Relaxed structures: In0.375Ga0.625As/In0.5Al0.5P on In0.375Ga0.625As(001)

Each layer is strained to the substrate's lattice, and an alloy is one quasirandom cell.

Bulk In0.5Al0.5P, strained in its (001) plane (In0.5Al0.5P), relaxed in r2SCAN+rVV10:
{"group": "C2", "cell": {"a": 11.628, "b": 11.628, "c": 11.006, "beta": 90.0}, "sites": [["Al", "4c", 0.1211, 0.6249, 0.87], ["Al", "4c", 0.1212, 0.6251, 0.38], ["Al", "4c", 0.1249, 0.8711, 0.621], ["Al", "4c", 0.125, 0.3789, 0.6192], ["In", "4c", 0.1249, 0.3794, 0.1299], ["In", "4c", 0.1249, 0.8706, 0.1302], ["In", "4c", 0.1295, 0.125, 0.38], ["In", "4c", 0.1296, 0.125, 0.87], ["P", "2a", 0, 0.2498, 0], ["P", "2a", 0, 0.736, 0], ["P", "2b", 0, 0.2631, 0.5], ["P", "2b", 0, 0.7499, 0.5], ["P", "4c", 0.0067, 0.9936, 0.7392], ["P", "4c", 0.0068, 0.507, 0.7391], ["P", "4c", 0.2364, 0.7505, 0.7496], ["P", "4c", 0.2431, 0.493, 0.4897], ["P", "4c", 0.2434, 0.5064, 0.9894], ["P", "4c", 0.25, 0.7501, 0.2713]]}

A superlattice of the two layers (12 Al, 24 As, 15 Ga, 21 In and 24 P atoms), relaxed in r2SCAN:
96
Lattice="8.2222 0 0 0 8.2222 0 0 0 33.9703" pbc="T T T"
Ga 4.129 4.161 0.697
Ga 8.205 4.171 0.659
Ga 4.129 8.161 0.693
In 8.205 8.17 0.71
As 2.05 4.223 2.035
As 6.174 4.202 2.075
As 2.168 8.108 2.151
As 6.053 8.124 2.191
In 2.096 2.092 3.558
In 6.129 2.091 3.607
Ga 2.092 6.124 3.588
Ga 6.132 6.122 3.599
As 0.003 6.161 4.927
As 4.109 6.058 5.047
As 0.015 2.046 5.095
As 4.098 2.162 5.214
In 0.004 4.147 6.602
Ga 4.108 4.149 6.612
In 0.005 8.172 6.607
In 4.108 8.184 6.609
As 2.159 4.13 8.099
As 6.064 4.129 8.094
As 2.056 8.216 8.213
As 6.168 8.217 8.207
Ga 2.091 2.095 9.526
Ga 6.132 2.095 9.524
Ga 2.091 6.139 9.519
Ga 6.133 6.139 9.518
As 0.003 6.064 10.821
As 0.001 2.173 10.863
As 4.11 6.172 10.93
As 4.111 2.052 10.973
Ga 0.004 4.148 12.326
Ga 4.109 4.14 12.318
In 0.005 8.205 12.31
Ga 4.109 8.191 12.354
As 2.07 4.186 13.707
As 6.153 4.195 13.691
As 2.142 8.144 13.812
As 6.082 8.134 13.797
In 6.13 2.086 15.235
Ga 2.093 6.132 15.21
Ga 6.13 6.131 15.206
In 2.098 2.087 15.279
As 8.22 6.069 16.548
As 4.113 6.147 16.663
As 8.204 2.146 16.783
As 4.137 2.057 16.899
Al 4.126 4.164 18.142
Al 8.204 4.173 18.118
Al 4.128 8.158 18.14
In 8.2 8.151 18.144
P 2.051 4.147 19.351
P 6.168 4.239 19.432
P 6.047 8.102 19.55
P 2.169 8.196 19.469
In 2.094 2.096 20.874
In 6.132 2.093 20.871
In 2.093 6.133 20.933
Al 6.134 6.134 20.892
P 8.104 6.165 22.22
P 0 2.053 22.309
P 4.237 6.049 22.337
P 4.115 2.165 22.427
Al 4.146 4.137 23.756
In 8.18 4.139 23.755
In 4.149 8.19 23.756
In 8.18 8.19 23.755
P 2.163 4.224 25.078
P 6.05 4.109 25.199
P 2.053 8.115 25.192
P 6.166 0.002 25.313
In 2.093 2.091 26.508
Al 6.133 2.087 26.517
Al 2.088 6.135 26.494
Al 6.133 6.136 26.507
P 8.221 6.046 27.715
P 8.112 2.169 27.823
P 4.112 6.17 27.831
P 4.227 2.049 27.941
Al 4.14 4.138 29.139
Al 8.185 4.14 29.147
In 8.183 8.188 29.131
Al 4.145 8.192 29.173
P 2.063 4.1 30.337
P 2.147 0.014 30.452
P 6.149 4.22 30.464
P 6.069 8.118 30.581
In 2.091 2.095 31.915
In 6.134 2.093 31.919
In 2.089 6.131 31.864
Al 6.135 6.132 31.899
P 8.13 6.077 33.206
P 4.203 6.147 33.311
P 0.002 2.152 33.367
P 4.112 2.063 33.471
